Relaxed crystal structures

Ga3O3N (P63/m), relaxed in HSE06:
{"group": "P6_3/m", "cell": {"a": 8.232, "c": 3.115}, "sites": [["Ga", "6h", 0.1776, 0.4123, 0.25], ["N", "2c", "1/3", "2/3", 0.25], ["O", "6h", 0.3192, 0.2894, 0.25]]}

K3GaO3 (P63/m), relaxed in HSE06:
{"group": "P6_3/m", "cell": {"a": 7.687, "c": 5.614}, "sites": [["K", "6h", 0.3557, 0.2649, 0.25], ["Ga", "2c", "1/3", "2/3", 0.25], ["O", "6h", 0.1161, 0.4216, 0.25]]}

K3BSe3 (P63/m), relaxed in HSE06:
{"group": "P6_3/m", "cell": {"a": 9.129, "c": 6.622}, "sites": [["K", "6h", 0.3805, 0.2804, 0.25], ["B", "2c", "1/3", "2/3", 0.25], ["Se", "6h", 0.1342, 0.4369, 0.25]]}

K3BSe3 (P63/m), relaxed in r2SCAN:
{"group": "P6_3/m", "cell": {"a": 9.041, "c": 6.604}, "sites": [["K", "6h", 0.3795, 0.2761, 0.25], ["B", "2c", "1/3", "2/3", 0.25], ["Se", "6h", 0.1309, 0.4347, 0.25]]}

Rb3BSe3 (P63/m), relaxed in HSE06:
{"group": "P6_3/m", "cell": {"a": 9.45, "c": 6.912}, "sites": [["Rb", "6h", 0.3825, 0.2785, 0.25], ["B", "2c", "1/3", "2/3", 0.25], ["Se", "6h", 0.1407, 0.4446, 0.25]]}

Na3BSe3 (P63/m), relaxed in HSE06:
{"group": "P6_3/m", "cell": {"a": 8.498, "c": 5.898}, "sites": [["Na", "6h", 0.3791, 0.2958, 0.25], ["B", "2c", "1/3", "2/3", 0.25], ["Se", "6h", 0.1221, 0.4191, 0.25]]}

Tl3BSe3 (P63/m), relaxed in HSE06:
{"group": "P6_3/m", "cell": {"a": 13.267, "c": 4.315}, "sites": [["Tl", "6h", 0.4627, 0.1302, 0.25], ["B", "2c", "1/3", "2/3", 0.25], ["Se", "6h", 0.1829, 0.5218, 0.25]]}

Sr3BP3 (P63/m), relaxed in HSE06:
{"group": "P6_3/m", "cell": {"a": 8.432, "c": 6.185}, "sites": [["Sr", "6h", 0.3668, 0.2823, 0.25], ["B", "2c", "1/3", "2/3", 0.25], ["P", "6h", 0.1131, 0.422, 0.25]]}

Na3BSe3 (C2/c), relaxed in HSE06:
{"group": "C2/c", "cell": {"a": 12.373, "b": 6.971, "c": 8.812, "beta": 118.07}, "sites": [["Na", "4c", 0.25, 0.25, 0], ["Na", "8f", 0.0945, 0.2224, 0.5041], ["B", "4e", 0, 0.5793, 0.25], ["Se", "4e", 0, 0.8641, 0.25], ["Se", "8f", 0.1386, 0.4393, 0.2524]]}

Na3BSe3 (P21/c), relaxed in HSE06:
{"group": "P2_1/c", "cell": {"a": 9.598, "b": 6.154, "c": 12.021, "beta": 111.58}, "sites": [["Na", "4e", 0.0102, 0.2281, 0.3852], ["Na", "4e", 0.3049, 0.7003, 0.9371], ["Na", "4e", 0.3699, 0.0972, 0.1617], ["B", "4e", 0.2266, 0.1115, 0.7543], ["Se", "4e", 0.0514, 0.2616, 0.643], ["Se", "4e", 0.316, 0.8644, 0.7009], ["Se", "4e", 0.33, 0.2248, 0.9164]]}
